Relaxed structures: amorphous Zn48Mg30In12Ga10 oxide

A learned potential made each cell by melting and quenching, and DFT then relaxed it at 0 K.

A cell of the glass, with its volume free (Ga5In5Mg14O51Zn22), relaxed in r2SCAN+rVV10:
97
Lattice="10.5885 0 0 0 10.5885 0 0 0 10.5885" pbc="T T T"
O 7.632 3.826 0.165
O 3.76 7.57 0.175
O 5.108 1.973 0.334
O 0.021 2.83 0.604
Zn 5.876 0.231 0.729
O 7.905 0.59 0.714
O 3.154 3.797 0.914
O 6.954 8.126 1.012
O 1.235 5.608 1.103
Zn 8.729 7.274 1.128
Mg 8.748 2.346 1.17
O 9.891 8.908 1.34
Mg 5.077 7.892 1.526
Zn 3.054 0.222 1.666
Mg 1.481 3.42 1.876
Zn 7.438 4.708 1.943
Zn 8.083 9.688 1.897
O 4.678 9.806 1.925
In 4.437 2.913 2.272
O 2.43 1.783 2.676
Mg 2.298 6.174 2.72
O 8.459 6.258 2.764
Zn 0.363 8.438 2.796
O 8.268 3.132 2.857
O 5.785 4.483 2.884
O 4.011 7.127 3.037
O 1.881 9.572 3.068
Zn 3.698 8.958 3.522
O 0.569 3.757 3.65
Zn 9.874 5.283 3.607
O 5.316 1.756 3.704
O 3.076 4.656 3.692
O 10.014 0.95 3.753
O 0.669 6.846 3.768
O 8.004 9.329 3.78
In 1.413 0.723 4.114
Mg 6.726 3.041 4.144
Zn 9.507 2.787 4.345
Mg 7.938 7.439 4.292
In 4.813 5.621 4.396
Ga 8.723 0.115 4.785
Ga 1.857 4.205 4.937
Mg 5.758 0.467 5.095
O 4.352 9.615 5.126
O 8.854 4.564 5.186
O 6.352 6.816 5.156
O 7.574 1.522 5.298
Zn 0.16 7.032 5.622
O 5.785 4.078 5.694
O 1.649 0.385 6.178
O 0.922 5.225 6.159
O 8.837 7.041 6.183
O 2.786 3.316 6.314
Mg 7.308 5.411 6.273
O 9.417 10.117 6.331
O 3.928 6.384 6.421
In 5.166 8.084 6.396
O 10.203 2.59 6.564
O 6.557 9.59 6.608
Zn 3.431 10.462 6.643
Ga 4.645 3.071 6.731
O 4.839 1.238 6.813
Ga 9.804 4.419 6.863
Zn 8.233 8.735 6.962
Zn 1.377 2.025 7.135
Zn 8.273 2.147 7.056
O 0.749 8.031 7.145
Mg 0.383 9.955 7.356
Zn 2.502 7.33 7.519
O 8.065 4.186 7.672
O 3.609 8.93 7.814
Mg 1.847 4.48 7.875
Zn 6.001 0.192 8.062
Zn 4.72 5.648 8.301
O 4.981 3.651 8.508
O 0.039 5.023 8.513
O 6.401 6.538 8.473
O 7.453 1.385 8.603
In 10.067 7.143 8.682
O 1.998 2.699 8.823
O 2.856 5.79 8.82
O 8.549 8.689 8.922
O 10.549 0.156 9.148
Zn 7.652 5.188 9.31
Zn 8.623 0.058 9.484
Zn 6.73 8.141 9.617
O 5.58 9.766 9.639
Mg 6.441 2.714 9.669
O 1.11 7.792 9.803
Zn 3.634 9.286 9.772
Zn 3.653 2.951 9.879
Mg 1.022 1.564 10.033
O 9.074 6.138 10.258
Ga 2.305 6.52 10.445
Mg 10.397 4.673 10.476
Mg 0.609 9.461 10.541
O 2.252 10.578 10.546

A cell of the glass, with its volume free (Ga4In6Mg14O52Zn23), relaxed in r2SCAN+rVV10:
99
Lattice="10.5896 0 0 0 10.5896 0 0 0 10.5896" pbc="T T T"
O 0.666 4.188 0.054
Mg 1.854 2.477 0.16
Zn 10.262 0.287 0.358
Zn 4.573 1.843 0.449
Zn 9.872 6.06 0.47
O 2.968 0.779 0.633
In 7.298 2.499 0.703
O 8.581 4.452 0.704
Zn 2.042 5.455 0.669
Mg 4.264 7.366 0.736
O 8.213 7.209 0.818
O 5.447 5.744 0.93
O 2.702 8.595 0.931
Mg 6.129 9.901 1.23
O 0.52 1.689 1.487
O 10.15 9.304 1.51
Mg 9.976 3.293 1.647
Zn 7.304 5.674 1.577
O 0.713 6.596 1.762
O 2.988 4.339 1.918
Ga 1.153 8.38 1.897
O 5.472 2.764 1.955
Ga 8.747 8.308 2.198
Zn 3.161 10.221 2.239
O 8.348 2.173 2.525
O 7.415 9.482 2.617
In 4.9 4.773 2.713
O 4.998 10.36 2.685
Zn 0.883 0.753 3.103
O 0.158 4.166 3.274
O 4.588 7.397 3.311
O 1.648 9.482 3.327
Zn 8.33 0.428 3.365
Mg 4.814 1.556 3.401
O 6.937 5.045 3.357
O 2.805 1.571 3.573
In 2.148 3.569 3.619
Zn 10.55 6.094 3.628
O 9.068 7.335 3.68
Zn 7.393 3.215 3.948
In 5.73 9.038 4.228
O 10.092 0.273 4.432
O 3.722 4.766 4.603
O 5.824 2.427 4.802
Zn 7.698 6.323 4.784
In 3.249 6.853 4.775
O 1.222 7.166 4.823
Mg 0.563 9.156 5.099
Zn 10.352 3.729 5.203
O 7.506 0.046 5.256
O 4.465 10.335 5.366
Mg 2.726 1.178 5.501
O 8.673 2.788 5.46
O 1.464 2.928 5.584
O 9.464 5.449 5.578
O 6.69 7.838 5.734
Ga 9.025 1.021 5.793
Zn 5.102 3.831 5.989
O 6.64 5.036 6.076
Mg 5.776 0.967 6.159
O 1.749 10.238 6.27
Zn 0.112 6.629 6.457
O 3.926 2.213 6.727
Zn 8.228 4.311 6.725
O 3.839 7.535 6.708
Zn 2.614 3.897 6.837
O 9.981 8.444 6.786
Mg 7.741 9.18 6.787
Mg 3.487 9.451 6.785
Mg 5.718 6.495 6.993
O 1.443 5.446 7.346
O 4.243 4.948 7.537
O 9.39 0.78 7.56
O 6.439 10.561 7.693
Zn 0.769 0.252 7.777
Mg 2.976 6.387 8.058
O 9.284 4.054 8.284
Zn 3.295 1.725 8.472
O 3.51 10.294 8.547
Ga 9.974 8.44 8.693
O 1.272 1.861 8.84
Zn 9.971 2.349 8.799
O 6.561 6.192 8.796
Zn 0.383 4.926 8.851
O 8.229 9.02 8.882
Mg 7.829 0.42 8.987
Zn 5.312 10.049 9.152
O 10.287 6.745 9.293
Zn 7.842 4.802 9.364
O 0.546 9.721 9.44
O 6.51 3.413 9.593
In 4.882 4.738 9.623
Zn 7.104 7.715 9.819
O 3.596 3.06 9.863
O 3.262 6.245 9.963
Mg 2.42 9.884 10.082
O 8.926 1.485 10.224
O 6.254 0.734 10.528
O 5.511 8.63 10.503

A cell of the glass, with its volume free (Ga5In5Mg14O51Zn22), relaxed in r2SCAN+rVV10:
97
Lattice="10.5493 0 0 0 10.5493 0 0 0 10.5493" pbc="T T T"
O 3.957 0.716 0.026
O 7.562 2.858 0.245
Zn 8.981 4.896 0.203
Mg 0.432 8.327 0.607
Zn 6.235 8.947 0.721
O 3.15 4.201 0.834
O 5.646 5.653 0.79
O 4.379 8.335 0.833
O 6.657 0.236 1.068
In 1.511 5.613 1.055
Zn 0.484 0.643 1.176
O 7.591 7.687 1.265
Mg 8.576 0.204 1.354
O 10.057 9.579 1.791
Mg 3.494 0.256 1.883
O 8.44 4.945 2.019
O 0.148 6.987 2.016
Zn 4.377 5.015 2.13
Zn 2.439 3.041 2.196
Mg 8.083 3.037 2.185
Mg 6.847 6.144 2.342
O 1.829 1.251 2.405
O 0.807 4.196 2.478
O 9.46 1.614 2.552
Ga 4.001 7.949 2.639
Zn 8.943 8.187 2.57
O 2.933 6.417 2.661
O 2.664 9.207 2.854
Zn 6.455 0.599 3.124
Zn 9.866 5.561 3.285
O 4.619 1.013 3.367
Mg 1.216 7.888 3.428
O 5.699 4.875 3.528
O 7.76 9.838 3.472
Mg 0.223 2.694 3.583
O 5.551 7.624 3.552
O 7.037 2.445 3.755
O 3.219 3.638 3.944
Zn 9.411 0.125 4.048
Mg 5.167 3.038 4.104
Mg 1.838 0.031 4.153
Zn 2.4 5.377 4.321
O 8.586 7.26 4.254
O 0.294 9.367 4.55
O 9.616 3.927 4.687
O 0.716 6.353 4.682
Mg 6.984 8.421 4.678
Mg 5.336 6.142 4.965
O 1.189 1.777 5.089
Ga 8.115 2.962 5.211
Zn 4.734 0.342 5.293
Zn 2.854 2.501 5.525
O 8.871 1.291 5.649
O 3.073 10.006 5.551
O 3.569 6.165 5.692
In 9.963 7.9 5.838
O 4.677 2.24 5.962
Zn 10.496 5.013 6.021
O 6.197 9.814 5.991
O 6.486 7.004 6.317
O 7.16 3.936 6.437
Zn 0.071 1.44 6.631
Zn 7.733 0.177 6.822
O 9.522 6.3 7.123
Ga 2.343 9.385 7.067
O 9.116 9.407 7.124
Mg 7.683 5.669 7.259
Ga 2.751 6.261 7.293
O 1.462 7.743 7.271
Zn 5.919 2.768 7.357
O 1.374 4.954 7.395
In 5.583 8.457 7.47
O 1.238 0.21 7.739
O 9.915 2.757 7.93
O 7.017 1.261 8.298
O 3.75 9.055 8.259
Ga 0.738 3.707 8.658
O 3.911 5.872 8.671
Mg 0.313 6.642 8.68
In 10.189 9.879 8.854
O 2.239 2.757 8.975
O 5.271 3.217 9.136
Zn 8.599 2.156 9.223
O 7.801 5.483 9.259
Zn 2.403 0.931 9.414
O 6.274 8.124 9.366
Zn 3.573 4.082 9.451
O 9.778 8 9.636
Zn 8.004 7.351 9.894
O 0.165 4.924 9.952
In 5.84 1.416 10.102
Zn 6.444 4.399 10.149
Mg 4.862 6.847 10.066
Zn 2.959 8.763 10.053
O 9.539 0.755 10.225
O 1.801 7.165 10.204
O 1.43 9.977 10.338

A cell of the glass, with its volume free (Ga4In6Mg14O51Zn22), relaxed in r2SCAN+rVV10:
97
Lattice="10.5467 0 0 0 10.5467 0 0 0 10.5467" pbc="T T T"
O 5.547 4.204 0.241
Mg 9.689 7.193 0.419
Zn 0.556 4.703 0.486
O 4.001 6.595 0.705
In 7.796 4.658 0.885
Mg 9.701 9.925 0.858
O 3.752 1.542 1.217
O 2.841 9.044 1.351
O 7.374 2.641 1.471
O 9.58 5.561 1.561
O 6.621 10.203 1.735
Mg 2.504 3.095 1.839
In 5.312 2.763 1.896
O 0.557 3.444 1.956
Zn 5.056 5.748 2.097
O 9.448 8.281 2.117
Zn 2.846 7.265 2.159
O 9.388 0.478 2.447
Zn 0.132 1.751 2.684
O 6.897 5.363 2.704
In 3.017 10.533 2.721
Mg 7.519 1.15 2.812
O 3.947 4.183 2.75
Zn 5.789 8.956 2.862
O 1.389 6.439 3.07
Zn 8.349 6.741 3.072
Mg 0.069 4.924 3.169
O 4.647 7.416 3.225
O 1.989 1.666 3.267
Zn 0.48 8.107 3.419
Zn 8.765 9.439 3.684
O 6.053 2.219 3.782
O 4.587 10.078 4.027
Zn 7.039 3.908 4.19
O 7.157 8.067 4.178
O 1.968 9.188 4.264
O 9.346 5.809 4.466
Mg 3.961 4.456 4.703
Zn 5.838 6.727 4.725
O 7.753 0.181 4.756
Mg 3.681 8.325 4.784
O 1.029 4.134 4.856
Zn 5.017 1.165 5.031
O 9.929 8.576 5.014
Mg 1.718 2.317 5.09
O 8.532 3.01 5.087
Zn 1.538 6.091 5.075
O 3.377 6.284 5.318
O 5.81 4.94 5.351
O 0.197 1.136 5.453
O 3.637 2.634 5.585
Ga 8.925 1.29 5.656
Zn 0.727 9.834 5.665
Mg 6.66 9.273 5.827
In 9.831 4.343 6.024
Zn 8.996 7.167 6.025
O 4.966 8.152 6.309
O 5.52 0.2 6.675
O 0.555 6.317 6.772
Mg 6.559 4.798 7.145
O 8.383 5.449 7.061
Mg 4.085 6.535 7.128
O 7.855 8.357 7.248
Ga 4.068 2.974 7.352
O 8.548 1.07 7.5
O 5.902 3.063 7.723
O 3.301 4.65 7.716
O 0.47 9.505 7.65
Mg 6.619 1.254 7.753
O 0.243 3.353 7.837
Zn 4.563 9.441 7.791
Zn 1.406 4.886 7.926
Zn 8.98 9.682 8.084
O 5.578 5.989 8.316
In 0.997 7.566 8.437
O 3.218 1.924 8.532
O 2.996 7.173 8.681
Mg 9.549 2.152 8.836
Zn 6.822 7.413 8.788
Zn 8.963 5.35 8.862
O 3.086 9.912 9.141
Zn 1.658 2.647 9.309
Ga 1.257 10.176 9.276
O 0.209 5.902 9.519
O 5.611 8.86 9.524
O 5.978 1.058 9.629
O 8.405 3.579 9.578
Zn 6.561 2.913 9.742
In 4.03 5.248 9.694
Mg 4.034 0.921 9.94
O 0.455 1.174 9.855
O 8.447 9.985 9.933
O 7.987 6.536 10.13
O 0.38 8.737 10.208
Zn 3.754 8.319 10.266
O 2.342 4.044 10.495
Ga 6.705 10.082 10.455

A cell of the glass, with its volume free (Ga5In5Mg14O51Zn22), relaxed in r2SCAN+rVV10:
97
Lattice="10.6715 0 0 0 10.6715 0 0 0 10.6715" pbc="T T T"
O 2.686 5.642 0.098
O 2.11 2.249 0.318
O 9.741 10.165 0.276
Zn 9.45 8.207 0.413
Zn 3.897 1.68 0.635
O 5.331 6.247 0.582
Mg 1.144 6.671 0.642
Mg 7.217 6.161 0.849
Zn 0.903 9.836 1.051
O 10.115 2.421 1.155
Ga 4.021 5.075 1.178
In 9.401 4.301 1.257
O 7.793 7.957 1.299
Zn 9.018 0.869 1.442
O 7.051 1.186 1.407
Zn 6.439 3.103 1.37
O 4.512 3.377 1.54
O 4.017 9.068 1.545
O 0.583 5.071 1.623
Mg 5.609 10.393 1.699
O 0.496 8.037 1.893
Zn 1.134 2.102 2.072
O 7.503 4.579 2.112
Zn 4.608 7.427 2.139
O 4.242 0.908 2.411
O 1.329 0.17 2.657
O 3.556 5.78 2.884
Ga 7.446 8.245 3.093
Mg 1.751 4.977 3.224
O 9.123 0.693 3.382
Mg 4.089 2.581 3.358
O 2.129 3.105 3.433
O 6.503 9.851 3.412
Mg 7.223 0.993 3.601
O 5.904 7.317 3.56
Ga 10.669 7.514 3.559
In 3.143 10.337 3.57
O 6.007 2.566 3.943
O 8.912 7.702 4.016
Mg 0.008 10.477 4.028
Zn 7.199 4.169 4.139
O 0.646 6.018 4.447
Mg 4.712 6.078 4.477
O 9.11 3.881 4.591
O 3.638 8.631 4.593
Zn 9.353 2.011 4.946
O 0.487 8.763 4.897
Mg 5.597 8.904 4.997
O 3.464 1.311 5.105
Zn 1.789 2.392 5.259
O 0.335 1.119 5.424
O 6.245 5.272 5.385
Ga 10.163 5.002 5.609
O 7.66 1.207 5.697
Mg 5.452 1.644 5.656
In 2.215 7.802 5.886
O 3.506 5.957 6.014
Mg 9.341 8.127 5.981
O 7.233 8.298 6.064
O 0.859 3.856 6.331
O 5.376 10.41 6.33
Zn 7.305 6.404 6.612
O 9.319 6.259 6.724
Zn 0.473 10.588 6.925
Zn 3.59 0.146 6.999
Mg 5.164 4.818 6.961
In 7.396 10.156 6.963
O 5.67 2.911 7.081
O 2.107 9.567 7.176
Zn 7.526 2.409 7.304
O 9.475 9.568 7.355
In 2.168 5.07 7.541
O 1.228 6.917 7.499
O 8.725 3.726 7.843
Zn 10.479 3.03 8.054
O 6.33 5.884 8.24
O 3.325 1.533 8.302
O 0.191 1.212 8.446
O 3.908 4.634 8.515
O 7.713 0.726 8.612
Mg 10.093 6.099 8.683
Zn 4.654 2.808 8.765
Mg 1.693 8.37 8.794
O 0.641 4.525 9.008
Zn 7.42 4.489 9.098
Zn 9.485 10.67 9.109
O 3.69 8.014 9.204
Zn 4.675 6.368 9.31
Zn 1.843 1.093 9.409
O 0.121 7.531 9.882
O 6.258 3.109 9.985
Zn 6.637 1.165 10.075
O 2.01 9.917 10.166
O 8.66 5.49 10.314
Ga 3.805 9.386 10.382
O 4.966 0.191 10.459
Zn 1.579 4.037 10.597

A cell of the glass, with its volume free (Ga5In7Mg14O55Zn23), relaxed in r2SCAN+rVV10:
104
Lattice="10.8175 0 0 0 10.8175 0 0 0 10.8175" pbc="T T T"
Mg 0.276 7.263 0.043
O 2.647 10.451 0.038
O 3.832 2.468 0.131
In 7.815 5.176 0.058
O 9.5 3.785 0.26
Zn 7.328 0.486 0.529
O 1.319 2.271 0.617
O 6.78 6.929 0.676
Mg 4.374 0.778 0.873
O 6.1 4.397 0.999
Zn 9.704 9.928 0.95
In 10.147 1.999 1.134
O 7.708 9.455 1.126
O 3.382 5.306 1.208
O 0.767 5.649 1.301
O 3.997 8.105 1.548
O 10.385 8.27 1.502
Mg 2.808 3.414 1.654
Zn 1.709 0.613 1.77
O 6.117 1.221 1.8
Mg 8.423 7.672 1.813
Ga 10.147 4.709 1.878
In 5.161 6.195 1.909
O 8.677 5.742 2.027
O 10.662 0.263 2.297
Zn 6.044 3.129 2.405
O 3.464 0.332 2.572
Zn 2.143 6.089 2.582
O 9.95 3.18 2.891
O 4.24 3.297 3.014
Zn 3.968 9.283 3.055
O 1.829 2.461 3.252
Zn 10.756 8.273 3.386
Mg 6.367 0.575 3.615
O 6.327 6.668 3.683
Ga 3.579 1.769 3.837
O 8.85 7.849 3.808
O 7.097 3.814 3.862
Zn 8.028 5.661 3.881
O 3.596 6.448 3.87
O 5.667 9.64 3.95
Zn 10.025 0.268 4.177
O 0.964 6.816 4.169
Mg 7.071 8.411 4.26
O 8.138 0.804 4.426
In 8.779 2.892 4.68
O 3.024 9.139 4.833
O 5.179 1.59 4.865
Ga 1.291 2.627 4.988
O 0.135 9.6 4.992
Zn 5.098 6.26 5.125
Ga 2.519 7.374 5.073
O 9.308 4.948 5.227
Zn 5.845 3.38 5.313
O 2.574 1.257 5.52
O 10.505 1.827 5.463
Mg 0.228 5.748 5.719
Zn 9.528 8.411 5.703
Zn 4.794 9.561 5.717
Mg 1.809 10.257 5.924
O 1.417 4.168 5.954
O 7.742 9.069 5.992
Zn 7.519 0.186 6.231
O 4.921 4.758 6.282
O 7.422 3.017 6.525
O 5.032 7.768 6.527
Zn 4.266 1.488 6.697
O 2.251 6.726 6.801
O 5.571 0.013 6.968
Zn 8.516 4.739 6.996
O 10.271 7.163 6.992
In 2.966 4.67 7.308
Zn 6.795 7.998 7.272
Mg 10.386 1.858 7.429
O 2.296 9.336 7.641
O 8.773 0.688 7.679
O 7.477 6.227 7.702
O 3.757 2.776 7.998
Mg 5.822 5.206 8.008
Mg 3.721 7.756 8.041
Mg 0.997 7.885 7.996
O 9.566 3.496 8.166
O 0.999 1.169 8.479
In 7.726 2.331 8.523
Zn 8.996 7.302 8.521
O 4.16 5.881 8.74
Mg 5.894 10.341 8.769
O 7.519 8.988 8.888
Zn 9.187 10.17 9.001
O 1.654 4.452 9.16
Zn 1.462 10.27 9.185
O 6.781 4.042 9.279
O 10.655 8.964 9.337
In 2.289 2.405 9.509
Mg 10.534 4.48 9.535
O 4.796 8.911 9.598
O 6.348 1.162 9.733
O 2.103 7.521 9.926
O 9.614 6.215 9.963
Zn 2.889 5.648 10.214
Zn 5.415 3.212 10.338
O 9.175 0.658 10.638
Zn 6.551 8.517 10.568
Ga 3.322 8.71 10.771
